Relaxed crystal structures

TcBr3 (R-3), relaxed in r2SCAN+rVV10:
{"group": "R-3", "cell": {"a": 6.305, "c": 18.495}, "sites": [["Tc", "6c", 0, 0, 0.3336], ["Br", "18f", 0.3459, 0.0011, 0.0801]]}

TcBr3 (Fddd), relaxed in r2SCAN+rVV10:
{"group": "Fddd", "origin": 2, "cell": {"a": 7.491, "b": 10.423, "c": 21.376}, "sites": [["Tc", "16g", 0.125, 0.125, 0.7044], ["Br", "16e", 0.871, 0.125, 0.125], ["Br", "32h", 0.6296, 0.3685, 0.0389]]}

TcBr3 (C2/c), relaxed in r2SCAN+rVV10:
{"group": "C2/c", "cell": {"a": 10.345, "b": 7.48, "c": 11.928, "beta": 116.54}, "sites": [["Tc", "8f", 0.0865, 0.1304, 0.912], ["Br", "4e", 0, 0.3745, 0.75], ["Br", "4e", 0, 0.8826, 0.75], ["Br", "8f", 0.332, 0.1259, 0.9194], ["Br", "8f", 0.8413, 0.1152, 0.9192]]}

TcBr3 (R-3c), relaxed in r2SCAN+rVV10:
{"group": "R-3c", "cell": {"a": 6.287, "c": 17.155}, "sites": [["Tc", "6b", 0, 0, 0], ["Br", "18e", 0.3324, 0, 0.25]]}
